Relaxed surfaces of V13S16 (P-1)

Miller indices refer to the conventional cell with roughly a = 6.8 Å, b = 6.9 Å, c = 12.1 Å, alpha = 90.0°, beta = 117.8°, gamma = 75.3°. A slab's termination, or an adsorbate's site, needn't be the most stable one. Unless it was free, the lattice is the bulk crystal's, which may come from another functional.

A (001) slab (64 S and 52 V atoms), relaxed in r2SCAN with the first 56 atoms held:
116
Lattice="6.7344 0 0 -3.579 13.3582 0 0 0 33.666" pbc="T T F"
S 2.187 0.554 12.637
S 1.365 3.939 12.648
S 0.398 7.233 12.637
S -0.424 10.618 12.648
V 3.483 2.673 12.9
V 1.694 9.352 12.9
V 2.597 6.09 13.017
V 0.808 12.769 13.017
S 5.588 1.497 13.094
S 4.687 4.78 13.055
S 3.799 8.176 13.094
S 2.898 11.459 13.055
V 0.982 2.108 14.236
V -0.808 8.787 14.236
V 0.033 5.259 14.266
V -1.756 11.938 14.266
S 3.082 2.584 15.268
S 1.292 9.264 15.268
V 5.066 1.213 15.429
V 4.181 4.732 15.397
S 2.105 5.879 15.353
V 3.277 7.892 15.429
V 2.392 11.411 15.397
S 0.316 12.558 15.353
S 0.588 0.124 15.733
S -1.202 6.803 15.733
S -0.413 3.413 15.774
S -2.202 10.092 15.774
S 5.05 1.307 17.933
S 4.261 4.697 17.892
S 3.261 7.986 17.933
S 2.472 11.376 17.892
V 0.572 0.218 18.237
V -1.218 6.897 18.237
S 1.743 2.231 18.313
V -0.333 3.378 18.269
S -0.047 8.91 18.313
V -2.123 10.057 18.269
S 0.767 5.525 18.398
S -1.023 12.205 18.398
V 3.815 2.851 19.4
V 2.866 6.002 19.43
V 2.026 9.53 19.4
V 1.077 12.681 19.43
V 1.251 2.02 20.649
S -0.839 3.33 20.611
S -1.74 6.613 20.572
V -0.539 8.699 20.649
S -2.629 10.009 20.611
S -3.53 13.292 20.572
V 0.365 5.437 20.766
V -1.425 12.116 20.766
S 3.451 0.877 21.029
S 2.483 4.171 21.018
S 1.661 7.556 21.029
S 0.693 10.85 21.018
S 5.453 3.266 7.258
S 4.427 6.557 7.317
S 3.663 9.945 7.258
S 2.637 13.236 7.317
S 2.808 0.75 7.666
S 1.851 4.068 7.739
S 1.018 7.429 7.666
S 0.061 10.747 7.739
V 0.738 1.898 7.79
V -0.17 5.397 7.81
V -1.051 8.577 7.789
V -1.96 12.076 7.81
V 4.914 1.4 8.763
V 3.969 4.574 8.786
V 3.124 8.079 8.763
V 2.179 11.253 8.786
V 2.354 0.596 10.05
S 0.248 1.908 10.047
S -0.644 5.165 10.04
V 0.564 7.275 10.05
S -1.541 8.587 10.048
S -2.434 11.844 10.04
V 1.473 4.007 10.143
V -0.317 10.687 10.143
S 3.581 2.74 10.386
S 2.765 6.122 10.401
S 1.791 9.419 10.386
S 0.975 12.801 10.401
V 6.723 0 11.542
V 4.934 6.679 11.542
V 5.649 1.431 22.124
V 3.86 8.11 22.124
S 1.083 1.988 23.265
S 0.268 5.37 23.28
S -0.706 8.667 23.265
S -1.522 12.049 23.28
V 2.376 4.102 23.523
V 0.586 10.781 23.523
V 3.284 0.835 23.616
S 4.493 2.945 23.626
S 3.6 6.202 23.619
V 1.494 7.514 23.616
S 2.703 9.624 23.626
S 1.811 12.881 23.618
V 0.724 0.031 24.903
V -0.12 3.536 24.88
V -1.065 6.71 24.903
V -1.91 10.215 24.88
V 4.019 2.712 25.856
S 1.998 4.042 25.927
V 3.11 6.212 25.876
V 2.229 9.392 25.856
S 0.208 10.721 25.927
V 1.321 12.891 25.877
S 2.83 0.681 26
S 1.04 7.36 26
S 6.156 1.553 26.349
S 4.367 8.232 26.349
S 5.13 4.844 26.408
S 3.341 11.523 26.408
